Relaxed structures: amorphous Hf34Y27Si21Sr18 oxide

A learned potential made each cell by melting and quenching, and DFT then relaxed it at 0 K.

A cell of the glass, with its volume free (Hf13O64Si8Sr7Y10), relaxed in r2SCAN+rVV10:
102
Lattice="11.2511 0 0 0 11.2511 0 0 0 11.2511" pbc="T T T"
Hf 4.529 2.261 0.117
O 5.762 0.604 0.21
Hf 10.106 2.632 0.389
O 10.144 9.198 0.435
O 7.966 2.668 0.45
O 6.779 7.359 0.52
O 9.539 0.651 0.632
Y 2.707 9.881 0.848
O 0.817 2.987 0.891
O 0.14 6.252 1.067
O 7.748 10.041 1.177
Hf 7.508 0.854 1.273
O 1.526 8.211 1.298
O 0.688 11.079 1.324
Hf 1.802 1.509 1.768
O 5.88 5.11 1.839
Si 6.83 6.394 1.886
Y 5.916 9.166 1.855
O 3.552 2.706 1.962
O 9.804 3.489 2.128
O 8.318 5.907 2.256
Si 0.693 7.22 2.287
O 6.131 2.111 2.417
Y 7.76 3.767 2.5
Y 9.923 10.297 2.488
O 3.1 0.077 2.69
O 3.822 8.912 2.778
O 8.369 0.731 3.073
O 6.35 7.429 3.081
O 10.83 8.126 3.088
O 0.811 1.778 3.386
Sr 0.435 4.231 3.387
O 1.645 6.483 3.372
O 5.499 10.637 3.649
Hf 4.676 2.543 3.74
Si 3.878 10.303 3.667
Sr 4.094 6.593 3.972
Sr 8.782 7.071 4.344
O 8.634 9.654 4.372
O 5.08 4.359 4.576
O 8.078 3.725 4.812
Y 7.209 0.155 4.86
O 3.589 1.528 5.107
O 3.204 10.095 5.114
O 10.982 10.55 5.052
O 10.236 5.089 5.236
Sr 1.127 8.316 5.192
O 6.081 2.067 5.294
Y 1.126 1.158 5.376
O 1.624 3.455 5.413
Si 9.452 3.782 5.749
Si 9.667 9.783 5.659
O 10.297 2.392 5.915
Hf 6.457 4.205 6.017
O 3.394 7.689 6.118
O 9.983 8.326 6.211
O 7.598 6.058 6.29
O 6.079 8.184 6.467
O 5.776 10.949 6.565
Hf 4.405 9.334 6.718
O 8.732 10.702 6.716
Hf 4.702 1.378 6.85
Si 1.968 3.779 6.914
O 1.035 6.917 7.019
O 3.015 4.973 7.241
O 8.927 3.893 7.324
Si 6.572 6.881 7.286
O 0.672 1.117 7.528
O 3.015 2.598 7.518
O 5.778 3.092 7.546
O 5.536 5.594 7.478
Sr 10.153 6.276 7.643
O 3.548 10.972 7.798
Hf 2.711 6.865 7.927
O 0.715 3.903 7.968
Hf 10.505 2.406 8.142
Si 8.56 10.956 8.359
O 8.731 1.306 8.543
O 4.194 8.441 8.567
Hf 4.289 3.958 8.803
O 7.021 7.27 8.828
Y 2.268 1.126 9.099
O 4.729 1.511 9.147
O 7.237 10.312 9.076
O 9.722 10.163 9.181
Sr 7.61 3.402 9.403
O 3.729 5.757 9.576
O 1.486 6.927 9.601
Y 5.147 10.687 9.618
O 10.03 3.638 9.894
O 9.871 7.236 9.879
O 0.11 1.438 9.976
O 2.993 3.094 10.145
Y 5.168 7.18 10.147
O 1.254 9.695 10.277
O 5.494 3.78 10.421
Y 8.36 8.6 10.449
Sr 1.222 4.659 10.459
Hf 10.941 10.859 10.71
Hf 0.276 7.8 10.828
O 3.027 0.709 11.233
O 4.683 9.13 11.224

A cell of the glass, with its volume free (Hf13O64Si8Sr7Y10), relaxed in r2SCAN+rVV10:
102
Lattice="11.1697 0 0 0 11.1697 0 0 0 11.1697" pbc="T T T"
O 3.859 5.072 0.193
O 1.676 7.481 0.162
O 7.318 0.468 0.396
Si 5.931 7.992 0.434
O 4.427 11.007 0.656
Hf 2.656 0.603 0.805
O 2.766 2.518 0.953
O 6.066 6.519 1.012
O 10.388 10.514 1.03
Y 8.623 9.131 1.058
O 1.401 4.92 1.169
Y 7.798 5.147 1.3
O 8.212 2.736 1.563
Si 7.179 1.493 1.676
O 6.303 9.047 1.659
O 10.145 5.438 1.759
O 5.664 1.822 2.128
O 8.344 7.197 2.238
Y 2.192 7.121 2.3
Si 0.301 4.663 2.361
O 1.786 11.151 2.453
Sr 4.326 3.834 2.632
O 0.381 8.235 2.551
Y 5.408 10.73 2.73
Hf 0.003 10.246 2.832
O 0.099 3.179 2.875
O 7.623 0.49 2.962
O 3.723 8.827 3.122
O 6.686 4.924 3.312
Hf 10.01 7.072 3.34
O 9.378 9.191 3.382
Sr 5.911 7.367 3.531
O 0.624 5.764 3.551
O 10.166 0.536 3.827
O 3.427 5.987 3.786
Sr 9.105 2.671 3.892
O 3.988 0.211 4.36
O 9.146 5.27 4.35
Hf 8.532 10.62 4.546
Sr 1.036 1.797 4.602
O 6.624 9.767 4.607
Si 7.524 5.061 4.717
Hf 2.872 9.62 4.698
O 3.544 2.829 4.782
O 0.968 10.093 4.774
Si 2.875 6.314 5.314
O 10.429 7.439 5.309
O 2.117 7.791 5.288
O 7.505 3.614 5.428
Si 3.866 1.421 5.471
O 7.015 6.362 5.518
O 7.951 0.74 6.047
O 1.826 5.282 6.015
Y 10.824 5.354 6.002
O 10.911 3.14 6.198
O 9.869 10.266 6.209
O 4.183 6.301 6.266
O 2.569 1.049 6.406
O 5.15 1.367 6.428
Hf 0.121 8.92 6.395
O 3.91 9.535 6.422
Y 6.087 10.389 6.666
Y 6.904 2.42 7.13
Sr 3.488 4.047 7.299
Y 5.969 6.635 7.443
O 7.897 9.382 7.528
O 1.305 9.996 7.66
O 6.427 4.389 7.842
Hf 8.949 0.036 7.864
Si 3.777 9.272 8.048
O 10.059 4.92 8.119
O 10.535 8.078 8.092
Hf 10.859 3.006 8.223
Hf 1.856 0.604 8.301
O 10.869 0.944 8.251
O 5.36 8.857 8.276
O 6.892 0.475 8.452
O 1.762 2.689 8.53
O 8.771 2.58 8.556
O 7.824 6.575 8.617
O 2.81 8.121 8.622
O 3.72 10.756 8.773
Hf 8.128 4.628 9.014
Hf 8.759 8.286 9.017
O 4.727 5.847 9.159
O 1.815 5.416 9.548
O 4.087 3.311 9.605
O 9.248 10.291 9.619
Hf 3.15 6.867 10.131
Sr 0.479 9.299 10.109
Y 5.834 10.618 10.116
Si 4.962 4.568 10.198
O 0.109 3.382 10.332
O 1.575 0.366 10.351
Hf 2.161 3.659 10.533
O 7.066 8.618 10.532
O 6.505 4.287 10.579
O 9.005 4.962 10.696
Y 10.973 5.825 10.722
O 9.772 7.805 10.778
Sr 9.767 1.435 11.044
O 4.469 8.242 10.982

A cell of the glass, with its volume free (Hf12O61Si8Sr6Y10), relaxed in r2SCAN+rVV10:
97
Lattice="10.9159 0 0 0 10.9159 0 0 0 10.9159" pbc="T T T"
O 8.115 6.516 0.14
O 5.068 6.581 0.309
O 1.452 7.237 0.33
O 5.09 1.053 0.693
O 2.944 5.205 0.78
Sr 0.649 2.804 0.884
O 8.056 0.899 1.149
Y 8.264 4.491 1.146
O 6.548 3.344 1.339
Sr 8.096 9.178 1.284
O 4.468 9.514 1.269
O 1.059 9.944 1.276
Si 4.071 6.201 1.493
Y 3.086 0.441 1.681
O 2.927 2.705 1.77
O 10.365 7.007 1.811
Hf 6.396 1.528 2.176
O 9.738 3.43 2.385
O 3.437 7.377 2.401
O 4.69 5.083 2.492
Hf 1.308 7.317 2.59
Si 0.397 10.159 2.733
O 9.73 9.943 2.938
O 0.926 0.82 3.027
O 6.594 7.671 2.98
Hf 5.149 9.142 3.076
O 6.647 10.503 3.095
Hf 3.445 3.648 3.415
O 1.905 5.358 3.433
O 4.904 2.189 3.454
O 3.762 10.558 3.54
O 7.903 5.033 3.577
O 1.335 9.133 3.603
Sr 9.013 7.289 3.936
O 7.617 2.033 4.053
Y 5.981 5.893 4.082
Hf 9.124 3.527 4.239
O 1.853 2.909 4.37
Si 0.912 1.641 4.464
O 0.505 7.013 4.551
Y 8.447 10.811 4.685
O 10.259 1.807 4.896
Si 1.068 5.488 4.879
O 10.65 4.563 5.026
O 4.695 4.242 5.097
O 4.694 8.511 5.089
Y 5.92 2.491 5.37
Y 2.979 10.063 5.396
O 10.286 10.004 5.578
O 1.48 0.734 5.668
O 7.493 9.242 5.884
O 4.565 0.734 6.099
O 1.947 5.47 6.229
O 6.333 6.374 6.159
O 9.285 6.767 6.242
O 7.956 3.807 6.489
Y 10.883 8.195 6.643
Hf 5.945 8.295 6.656
O 8.487 0.804 6.844
O 2.157 8.614 6.803
Hf 10.687 0.638 6.926
Sr 4.242 5.048 7.393
Hf 8.037 5.771 7.378
Si 5.179 0.739 7.582
O 6.109 2.08 7.656
O 10.206 2.451 7.825
O 5.852 10.212 7.926
Hf 8.252 2.411 8.045
Sr 0.572 4.487 8.008
O 7.429 7.655 8.141
O 10.305 9.979 8.111
O 1.411 0.683 8.238
O 4.683 7.606 8.257
Hf 2.645 7.87 8.549
Y 8.157 9.743 8.484
O 4.061 0.89 8.771
O 2.696 3.11 8.781
O 6.455 5.199 8.814
O 0.58 7.529 8.781
O 9.404 5.716 8.85
Si 2.524 1.53 9.034
O 2.681 5.874 9.202
O 7.945 0.801 9.445
O 2.809 9.401 9.694
Hf 6.504 6.937 9.874
Y 0.628 10.16 10.024
O 6.709 8.967 10.242
Y 4.88 10.096 10.209
O 8.67 3.015 10.299
O 9.624 8.824 10.334
Hf 10.17 6.938 10.4
O 0.52 4.961 10.531
O 2.244 1.133 10.584
Si 1.894 5.809 10.617
O 10.317 0.966 10.738
Si 8.777 1.418 10.723
Sr 4.573 3.312 10.811

A cell of the glass, with its volume free (Hf13O62Si7Sr7Y10), relaxed in r2SCAN+rVV10:
99
Lattice="11.0667 0 0 0 11.0667 0 0 0 11.0667" pbc="T T T"
O 0.414 0.249 0.048
O 6.792 3.196 0.029
O 9.807 2.556 0.158
Y 6.499 10.045 0.205
Sr 2.89 5.093 0.487
Hf 4.964 2.122 0.711
O 4.775 8.498 1.018
Hf 0.028 7.304 1.08
Hf 8.213 2.108 1.239
Hf 0.178 1.802 1.387
Sr 2.453 10.325 1.4
O 10.103 9.16 1.599
O 4.762 4.002 1.711
Y 6.903 5.149 1.74
O 1.649 8.2 1.911
O 3.708 1.313 1.988
O 1.065 5.685 2.078
O 8.567 3.895 2.222
O 5.793 10.614 2.235
O 6.396 1.984 2.305
O 9.359 1.08 2.51
O 0.796 0.345 2.742
O 9.912 6.638 2.701
O 0.386 3.125 2.946
Y 6.012 8.767 3.233
O 6.865 6.747 3.258
Si 4.589 4.038 3.365
Hf 10.833 4.95 3.481
O 3.766 5.405 3.536
Y 10.092 10.211 3.457
Hf 4.995 0.855 3.578
Y 2.375 7.054 3.566
O 8.146 9.128 3.576
O 6.081 4.339 3.935
O 4.054 2.711 4.122
Hf 8.637 7.252 4.209
O 4.291 7.975 4.253
Sr 1.819 1.661 4.408
Sr 7.988 2.894 4.375
O 3.559 10.903 4.553
O 9.222 5.165 4.775
O 0.997 5.836 4.932
O 10.139 8.403 5.178
O 5.89 9.917 5.225
O 6.193 1.407 5.288
Y 5.433 6.175 5.262
O 1.972 8.442 5.312
Hf 3.791 9.209 5.856
O 0.74 3.261 6.03
O 7.694 7.127 5.961
O 0.053 0.744 6.109
Si 6.307 0.064 6.228
O 3.572 4.837 6.234
Hf 0.483 7.491 6.287
O 9.163 2.707 6.511
Si 10.716 2.249 6.682
O 6.378 4.994 6.831
Hf 1.77 4.85 6.889
O 4.806 7.745 6.856
Sr 4.954 3.059 6.982
Y 8.564 5.229 6.98
O 7.686 11.041 7.035
O 5.038 0.108 7.29
O 10.731 5.793 7.32
Sr 8.694 8.879 7.465
O 2.034 6.737 7.61
O 2.736 9.854 7.628
O 0.279 8.709 7.852
Y 0.702 10.956 8.128
O 10.84 2.055 8.309
Y 5.661 6.561 8.517
Y 8.591 1.437 8.572
O 2.025 3.756 8.614
O 6.507 2.171 8.688
O 7.936 6.852 8.737
O 9.748 10.645 8.884
Hf 4.025 10.713 8.927
O 8.302 3.953 9.002
O 2.52 1.112 9.066
O 5.549 4.579 9.271
Hf 1.606 7.779 9.28
Si 6.774 3.581 9.469
O 5.321 9.011 9.543
Si 2.352 2.619 9.745
Sr 10.605 4.416 9.852
O 3.755 6.904 9.983
O 2.914 9.28 10.228
O 3.789 2.968 10.402
Si 8.145 7.097 10.363
O 0.151 8.643 10.416
O 1.09 6.311 10.485
O 8.213 8.748 10.513
O 4.966 0.418 10.598
Si 4.23 8.309 10.597
Hf 9.906 10.11 10.872
O 8.133 0.405 10.993
O 1.37 2.872 11.029
O 9.453 6.402 11.003
O 6.778 6.553 11.058

A cell of the glass, with its volume free (Hf12O62Si8Sr7Y10), relaxed in r2SCAN+rVV10:
99
Lattice="11.155 0 0 0 11.155 0 0 0 11.155" pbc="T T T"
O 8.795 3.343 0.07
O 2.796 5.367 0.183
Hf 7.298 4.803 0.306
Sr 0.727 9.714 0.52
Sr 10.241 1.503 0.705
O 10.512 7.73 0.741
O 2.586 7.878 0.74
Sr 6.753 10.286 0.75
Sr 10.322 5.139 0.919
Si 3.609 9.169 0.887
O 5.072 8.563 0.979
Si 9.192 8.596 1.171
O 1.681 0.802 1.311
Hf 5.105 2.365 1.258
O 9.526 10.188 1.314
Y 2.01 3.652 1.462
Y 4.305 6.369 1.65
O 4.847 4.335 1.923
O 7.982 5.402 2.143
O 5.558 0.535 2.314
O 3.116 9.851 2.293
O 11.071 3.219 2.365
O 3.414 2.342 2.515
O 8.542 8.002 2.564
Si 8.699 6.493 3.149
Hf 2.57 0.593 3.157
O 2.17 5.003 3.214
O 10.246 6.001 3.197
O 6.056 2.662 3.336
Si 5.717 1.111 3.843
O 4.288 6.895 3.821
Si 11.041 2.701 3.918
O 1.56 7.878 3.978
O 1.123 1.648 4.058
Y 4.08 3.79 4.118
Hf 3.507 8.687 4.222
O 9.585 2.056 4.252
Hf 0.811 6.082 4.376
O 5.175 9.736 4.391
O 4.227 1.212 4.547
Sr 7.83 3.839 4.561
O 8.01 6.326 4.604
O 2.288 10.491 4.722
O 6.827 0.658 4.903
O 0.116 3.934 5.007
O 8.199 9.526 5.396
O 10.526 7.397 5.587
O 5.595 4.222 5.704
Y 8.923 0.537 5.773
Y 0.885 9.053 5.818
O 2.993 3.199 5.992
Hf 8.568 7.702 6.026
Hf 6.253 9.866 6.013
O 1.722 5.738 6.131
O 3.175 8.449 6.226
O 10.573 10.503 6.353
Y 2.987 0.947 6.473
Sr 4.272 6.347 6.482
O 6.365 7.986 6.635
Hf 1.294 3.823 6.74
O 7.729 3.759 7.109
O 1.099 1.819 7.211
Si 6.115 3.88 7.214
O 4.826 10.635 7.354
O 7.415 11.13 7.407
O 1.712 10.389 7.475
O 9.61 1.491 7.712
O 5.555 2.516 7.941
O 8.707 7.449 7.936
Hf 0.035 0.3 8.07
O 5.598 5.093 8.178
O 10.838 3.948 8.295
Y 3.27 9.312 8.314
O 3.475 0.961 8.745
O 2.175 4.407 8.735
Hf 5.571 0.748 8.907
Y 8.791 3.09 8.908
Si 8.048 10.812 8.907
O 3.661 7.197 8.983
O 9.527 10.173 9.078
Sr 6.572 7.392 9.238
O 6.664 10.023 9.45
Si 0.714 4.316 9.485
O 0.999 8.421 9.489
Y 9.915 7.627 9.615
O 7.747 1.091 9.687
Y 4.352 4.433 9.905
O 0.78 0.527 9.986
O 0.327 5.855 9.957
O 8.449 5.733 10.18
Hf 2.108 6.906 10.151
Hf 2.706 0.936 10.567
O 3.171 10.049 10.731
O 0.604 3.404 10.81
O 5.009 0.783 10.888
O 6.082 3.288 10.864
O 5.653 5.927 11.005
O 3.418 2.744 11.116
O 8.186 8.374 11.074

A cell of the glass, with its volume free (Hf13O63Si8Sr6Y10), relaxed in r2SCAN+rVV10:
100
Lattice="11.1323 0 0 0 11.1323 0 0 0 11.1323" pbc="T T T"
O 10.88 7.747 0.168
O 4.265 9.724 0.246
Sr 1.756 10.828 0.216
O 1.963 3.219 0.309
O 7.692 8.524 0.342
Sr 7.027 2.648 0.485
O 4.531 2.482 0.788
Sr 9.333 10.194 0.784
O 10.909 5.064 0.979
Y 10.872 2.894 1.382
O 2.684 7.747 1.456
Y 6.323 5.963 1.73
Hf 3.236 3.376 2.034
O 8.482 6.47 2.102
Y 0.679 6.926 2.074
Hf 4.021 9.205 2.104
O 9.89 1.044 2.175
O 10.905 9.043 2.353
O 4.77 4.651 2.499
O 7.433 3.732 2.625
O 2.774 10.653 2.554
O 1.443 2.587 2.829
O 4.991 7.466 2.949
O 2.32 5.136 3.088
O 5.643 10.051 3.2
Hf 8.838 5.15 3.535
O 10.022 3.393 3.573
O 3.942 2.477 3.666
O 10.869 5.784 3.786
Hf 4.022 6.01 3.94
Si 11.094 9.328 3.921
O 6.393 1.386 3.952
Hf 5.911 3.371 4.014
O 6.698 5.599 3.961
Sr 7.404 8.291 4.048
Hf 10.065 1.342 4.115
Y 2.329 0.901 4.166
Hf 0.83 4.156 4.206
O 1.394 8.513 4.247
O 0.297 10.908 4.264
Si 5.77 11.125 4.397
O 9.827 8.81 4.755
O 0.47 2.195 5.143
O 8.638 6.354 5.126
O 4.298 0.125 5.163
O 8.789 0.558 5.308
O 4.817 4.794 5.281
O 2.986 6.846 5.437
O 6.646 10.349 5.607
O 7.144 3.501 5.693
Si 1.975 8.086 5.743
O 1.67 4.23 5.954
Hf 6.884 5.614 6.039
O 6.177 7.465 6.056
O 2.87 9.198 6.499
Si 8.004 10.886 6.469
O 2.417 1.054 6.621
O 4.831 2.198 6.641
O 0.695 7.765 6.641
Si 4.028 0.803 6.688
Y 9.656 7.639 6.739
Hf 0.966 2.595 7.1
O 8.743 9.642 7.128
Sr 3.383 5.165 7.303
Y 4.971 8.767 7.271
O 8.534 5.558 7.371
O 7.541 0.847 7.596
Hf 6.567 2.682 7.562
O 10.761 1.256 7.739
O 10.763 4.017 7.743
O 5.974 4.705 7.772
O 4.637 10.951 7.796
Sr 0.696 10.186 7.852
Si 9.29 4.469 8.269
O 8.365 3.149 8.536
O 2.181 3.324 8.621
O 4.477 7.07 8.552
O 10.397 7.998 8.817
Hf 9.425 1.209 9.338
O 6.053 9.299 9.286
O 5.541 2.42 9.35
O 7.366 7.06 9.366
Hf 5.826 5.625 9.541
O 9.716 5.184 9.64
O 1.425 6.436 9.728
Si 0.47 7.794 9.834
O 1.666 8.933 9.787
Y 5.35 0.118 9.915
O 3.247 0.883 9.939
Y 0.621 4.405 9.969
Hf 3.587 2.81 10.1
O 10.634 10.968 10.085
O 4.055 4.935 10.185
Si 6.657 8.205 10.291
Y 3.329 7.502 10.433
O 7.781 0.663 10.464
O 10.268 2.602 10.482
O 7.033 4.98 11.03
Y 9.017 6.557 11.049
O 5.493 7.248 11.059
